Relaxed structures: amorphous Si84Sr16 oxynitride with 73% N

A learned potential made each cell by melting and quenching, and DFT then relaxed it at 0 K.

A cell of the glass, with its volume free (N42O16Si36Sr7), relaxed in r2SCAN+rVV10:
101
Lattice="10.8173 0 0 0 10.8173 0 0 0 10.8173" pbc="T T T"
Si 0.435 6.956 0.103
N 5.665 4.4 0.196
Si 9.124 10.03 0.198
Si 7.398 4.215 0.376
Si 8.108 7.227 0.421
Si 2.212 2.112 0.476
N 1.117 5.509 0.473
O 6.361 7.069 0.517
N 3.874 1.517 0.709
N 3.24 9.563 0.671
O 9.785 7.143 0.815
N 5.789 10.335 0.847
N 1.324 8.199 0.902
Si 3.065 7.856 0.968
Si 1.454 9.985 0.959
O 8.085 5.519 1.076
N 8.115 8.886 1.103
N 7.761 2.696 1.161
N 10.359 10.539 1.199
Si 4.229 10.774 1.331
N 0.9 2.377 1.477
Si 6.878 9.698 1.996
Si 0.12 1.046 2.114
N 3.776 7.483 2.446
Sr 0.127 4.517 2.466
Si 8.006 1.836 2.622
O 7.476 0.285 2.656
N 1.362 10.713 2.689
Sr 6.239 5.981 2.915
O 9.648 1.684 3.017
Sr 10.252 8.566 3.024
N 4.03 10.444 3.121
N 6.138 8.701 3.224
Si 4.394 8.772 3.458
Si 3.269 6.492 3.8
Si 2.553 0.226 3.888
O 7.353 2.584 3.882
N 1.758 5.857 4.025
O 4.439 5.453 4.199
N 2.828 1.811 4.348
Sr 5.334 1.359 4.706
N 8.428 9.176 4.714
O 0.647 3.66 4.83
N 9.483 6.281 4.841
N 3.597 7.977 4.782
Si 6.828 8.657 4.863
O 0.746 8.155 5.182
Si 1.9 2.657 5.398
Si 1.44 5.027 5.443
N 6.735 6.98 5.4
N 2.226 10.235 5.466
Sr 8.979 1.921 5.571
Si 8.146 6.266 5.815
Si 2.315 8.513 5.755
N 5.812 9.607 5.822
Si 10.531 7.087 5.912
O 10.275 10.567 5.937
Si 9.005 9.557 6.21
N 2.632 3.976 6.308
Si 0.982 0.064 6.418
N 0.905 1.747 6.484
Sr 4.595 6.252 6.593
N 0.674 5.922 6.699
N 9.605 8.132 7.058
O 7.992 10.537 7.103
O 5.406 0.949 7.172
Si 6.302 10.302 7.246
N 7.064 2.921 7.252
N 2.538 7.857 7.302
N 8.117 5.518 7.373
O 9.751 3.407 7.46
Si 0.203 2.468 7.888
O 1.151 10.31 7.944
Si 2.814 3.832 8.041
Si 8.22 3.865 7.991
Si 1.582 6.622 8.009
Si 5.742 2.291 8.079
Si 7.329 6.497 8.517
N 4.285 3.063 8.592
O 1.471 3.048 8.653
N 2.568 5.388 8.698
O 10.322 1.32 8.793
N 5.782 6.184 8.842
Si 9.834 8.064 8.778
N 5.944 9.813 8.826
Sr 3.411 9.696 8.87
N 0.401 7.156 9.179
Si 0.346 0.009 9.311
N 8.38 7.344 9.492
N 10.025 9.552 9.614
N 8.184 3.628 9.717
N 6.069 1.776 9.8
Si 6.37 10.779 10.1
N 1.563 0.409 10.429
N 8.048 0.387 10.395
Si 7.751 2.035 10.371
Si 4.581 2.93 10.457
Si 2.517 5.218 10.465
Si 5.309 6.099 10.47
N 3 3.614 10.804
N 3.676 6.553 10.786

A cell of the glass, with its volume free (N42O16Si36Sr7), relaxed in r2SCAN+rVV10:
101
Lattice="10.9372 0 0 0 10.9372 0 0 0 10.9372" pbc="T T T"
Si 6.202 4.307 0.187
N 1.136 7.868 0.201
N 0.71 0.445 0.33
O 2.026 4.161 0.28
Si 1.521 9.672 0.254
O 3.56 6.419 0.403
N 3.286 9.443 0.492
Si 6.393 6.742 0.742
N 8.644 0.947 0.766
N 4.639 3.908 0.813
N 3.835 1.14 0.851
N 7.654 7.895 0.95
Si 3.2 4.963 1.034
Si 3.664 7.897 1.194
N 6.402 1.909 1.293
Si 6.474 9.165 1.34
O 6.879 5.268 1.415
Si 4.708 2.312 1.64
Sr 10.835 4.526 1.621
N 5.335 7.839 1.573
Si 1.001 7.889 1.922
O 0.911 9.533 1.941
Si 7.551 0.935 2.109
Sr 2.054 0.58 2.548
N 2.666 7.693 2.545
N 6.973 10.274 2.501
N 2.608 5.103 2.725
N 10.779 6.976 2.704
O 8.934 3.79 2.961
N 3.87 2.539 3.162
Si 2.525 3.496 3.241
Sr 8.149 6.212 3.388
N 0.986 2.924 3.468
N 7.76 1.378 3.745
Si 2.852 6.554 3.832
Si 8.244 2.986 4.169
Si 7.093 10.703 4.189
Si 10.851 7.432 4.341
O 10.482 0.69 4.39
O 2.757 10.026 4.472
O 5.485 10.876 4.595
Si 0.216 2.134 4.748
N 4.046 6.01 4.897
N 1.612 7.362 4.92
N 10.787 9.134 4.858
N 7.1 3.799 5.054
O 9.779 6.591 5.135
N 8.14 9.808 5.081
Si 1.523 9.111 5.224
O 9.739 2.941 5.327
Si 4.219 10.172 5.313
Si 9.681 10.43 5.265
Sr 4.7 3.098 5.65
N 6.81 6.575 5.584
Si 5.165 6.946 5.736
N 4.589 8.618 5.85
N 1.421 1.862 5.923
Si 7.243 5.047 6.147
N 3.794 0.362 6.581
N 1.491 9.926 6.748
O 8.763 5.057 6.821
O 9.557 0.096 6.875
Si 2.103 0.577 6.865
Sr 8.799 7.885 6.9
Si 9.57 3.654 6.955
Sr 1.816 6.005 7.193
Si 1.46 2.934 7.323
O 2.851 3.785 7.391
N 0.167 3.934 7.485
N 5.066 6.933 7.608
Si 4.574 8.562 7.577
N 8.466 2.55 7.711
N 6.415 4.613 7.688
N 5.597 2.024 7.783
Si 4.902 0.518 7.921
N 5.584 9.864 8.045
Si 8.93 0.94 8.174
O 3.063 8.329 8.16
Si 1.549 8.992 8.18
N 1.758 1.517 8.335
Si 6.866 3.009 8.271
N 0.37 7.8 8.342
Si 5.971 5.972 8.567
N 7.554 0.47 9.231
N 7.542 8.378 9.151
Si 6.737 9.85 9.314
O 4.1 0.44 9.375
N 10.138 0.916 9.355
Si 0.867 0.658 9.509
N 1.512 10.031 9.463
Sr 3.531 2.827 9.648
N 6.958 3.149 10.047
Si 10.859 7.903 9.974
N 6.044 5.842 10.217
O 9.59 6.847 10.245
Si 8.558 8.14 10.469
N 9.787 9.317 10.589
Si 7.322 1.554 10.694
Si 9.923 0.086 10.889
N 5.941 10.074 10.888
Si 4.306 10.736 10.91

A cell of the glass, with its volume free (N42O15Si36Sr6), relaxed in r2SCAN+rVV10:
99
Lattice="10.8213 0 0 0 10.8213 0 0 0 10.8213" pbc="T T T"
N 8.361 5.745 0.012
Si 5.016 0.579 0.112
Si 2.769 2.926 0.279
N 10.762 10.364 0.433
N 1.283 2 0.616
O 2.605 10.484 0.584
Sr 2.105 5.967 0.833
Si 5.508 8.426 0.803
O 8.322 3.164 0.91
N 10.721 4.391 0.9
Si 7.006 2.246 1.042
Si 9.097 4.593 1.098
Si 0.095 8.797 1.085
N 9.274 8.211 1.236
N 3.848 8.362 1.437
O 7.741 0.895 1.632
N 3.212 3.877 1.569
N 5.223 0.367 1.749
N 6.712 8.986 1.874
O 5.963 3.087 1.966
Sr 10.065 1.32 2.395
N 1.162 8.587 2.524
Si 8.257 8.604 2.504
Si 4.457 3.472 2.597
Si 6.805 10.645 2.562
N 8.643 5.118 2.691
Si 2.97 8.758 2.853
Si 4.472 0.574 3.235
N 8.397 10.121 3.327
O 3.827 2.054 3.377
O 0.286 6.179 3.355
N 4.396 4.636 3.753
Si 9.486 6.213 3.782
Sr 1.867 3.764 3.931
N 2.838 7.386 3.939
Si 1.132 7.48 3.944
N 8.77 7.738 3.908
N 3.445 10.115 3.85
N 6.032 0.426 3.953
Si 8.245 4.214 4.064
O 8.715 2.589 4.241
O 0.669 1.457 4.331
Si 8.606 9.254 4.818
N 6.885 3.904 5.026
Si 5.351 4.642 5.082
N 9.166 5.238 5.097
N 5.401 6.389 5.43
Si 3.75 6.943 5.36
N 10.144 9.889 5.439
Si 0.46 0.415 5.503
Si 6.252 10.812 5.542
N 0.669 7.455 5.644
N 7.006 9.274 5.619
Si 7.831 2.621 5.715
Si 3.5 10.033 5.652
O 4.654 3.341 6.057
N 4.249 8.499 6.096
N 4.664 0.362 6.218
Si 5.972 7.903 6.187
N 1.947 10.547 6.262
N 6.906 1.387 6.375
N 2.907 5.85 6.352
Si 10.606 8.622 6.53
N 0.478 4.595 6.644
Si 5.254 1.926 6.674
Si 9.618 4.784 6.662
Si 1.285 6.094 6.669
O 9.094 8.063 6.77
N 8.944 3.175 6.89
N 0.078 1.093 7.105
Sr 2.461 3.316 7.654
N 6.595 7.423 7.665
Si 10.054 2.35 7.841
O 8.921 5.751 7.805
Si 1.141 10.694 7.813
Si 8.207 7.228 7.873
N 0.396 9.173 8.069
O 4.978 2.322 8.2
O 1.021 6.65 8.193
Sr 4.386 6.681 8.557
Si 1.093 7.958 9.143
O 1.737 0.477 9.171
O 8.634 7.934 9.341
N 10.243 2.615 9.407
Si 5.405 2.766 9.707
N 2.652 8.23 9.654
N 2.013 3.956 9.925
N 5.869 4.363 9.858
Sr 8.395 10.446 10.112
N 6.477 1.552 10.37
N 5.016 9.725 10.38
N 4.049 1.961 10.498
Si 0.479 3.346 10.508
Si 6.647 5.644 10.541
N 0.201 7.546 10.576
Si 9.298 7.2 10.662
Si 1.296 0.446 10.801
N 5.778 6.994 10.805
Si 3.389 9.198 10.766

A cell of the glass, with its volume free (N42O16Si36Sr7), relaxed in r2SCAN+rVV10:
101
Lattice="10.948 0 0 0 10.948 0 0 0 10.948" pbc="T T T"
O 6.255 9.24 0.16
N 5.344 4.288 0.434
Si 7.496 8.175 0.4
Si 8.038 1.789 0.451
N 0.221 7.232 0.591
N 8.961 9.074 0.585
N 9.493 0.862 0.711
Sr 3.068 5.95 0.7
Si 3.238 9.637 0.739
N 4.062 8.203 1.075
Si 10.291 8.377 1.433
N 1.246 1.592 1.632
O 4.541 1.706 1.644
Si 5.529 3.092 1.558
Si 10.589 1.486 1.717
N 7.234 2.599 1.714
Si 5.532 8.893 1.684
N 6.881 7.789 1.999
O 0.262 9.528 2.152
N 2.876 10.449 2.259
Sr 10.477 5.256 2.382
O 9.476 7.541 2.674
Si 4.318 0.412 2.775
N 5.453 10.135 2.801
N 10.405 2.388 3.187
Si 1.472 9.995 3.16
Si 1.265 1.919 3.321
N 5.432 3.574 3.251
Si 7.965 7.863 3.295
Si 7.068 3.057 3.415
N 2.255 3.307 3.536
N 8.403 4.207 3.887
Si 3.966 3.079 4.076
N 1.445 5.953 4.131
N 1.157 0.421 4.188
N 4.05 1.366 4.242
O 7.941 9.18 4.289
Si 9.214 2.679 4.355
N 7.683 1.828 4.458
N 1.538 8.885 4.547
N 7.643 6.853 4.662
Si 1.95 4.481 4.798
Sr 4.49 8.807 4.927
Si 8.089 5.332 5.187
Si 1.602 7.278 5.17
N 3.601 4.14 5.402
Si 7.765 8.265 5.698
Si 1.37 10.361 5.662
O 0.758 3.852 5.81
O 5.569 0.147 5.916
Si 4.011 0.791 5.888
O 3.115 7.025 6.015
N 9.488 2.561 6.056
O 6.838 4.764 6.08
Si 7.946 1.617 6.18
N 9.512 5.486 6.201
N 2.945 10.529 6.252
Si 10.279 4.002 6.597
N 9.184 8.294 6.669
N 6.418 8.64 6.663
N 8.146 10.93 6.709
N 0.849 7.056 6.78
N 0.137 10.36 6.821
Si 6.531 10.281 6.987
N 4.146 2.089 7.061
Si 3.84 3.822 7.066
Si 10.11 6.906 7.102
N 6.939 2.395 7.348
Si 9.505 9.92 7.299
Si 2.398 6.479 7.447
Si 6.735 4.122 7.569
N 2.515 4.767 7.71
Si 5.513 1.638 8.04
O 10.239 3.809 8.25
N 5.152 4.294 8.217
Sr 10.642 1.396 8.283
N 5.766 10.862 8.422
N 7.839 4.832 8.625
O 2.916 7.316 8.713
N 9.978 6.802 8.826
O 1.485 2.538 8.997
Sr 5.166 8.169 9.032
Sr 0.931 8.839 8.997
N 9.532 10.208 9.027
Si 1.913 4.078 9.182
Si 9.075 4.013 9.449
Si 8.412 6.241 9.479
N 5.285 1.993 9.709
Si 4.914 3.681 9.891
N 7.259 7.235 10.013
Si 5.751 0.308 10.13
O 8.655 2.615 10.076
O 3.292 3.834 10.076
N 1.151 5.142 10.175
Si 10.801 6.133 10.302
Si 8.868 10.481 10.542
N 9.349 5.203 10.648
N 7.338 0.434 10.689
Sr 2.708 1.44 10.7
O 2.022 9.885 10.687
O 4.377 10.655 10.816
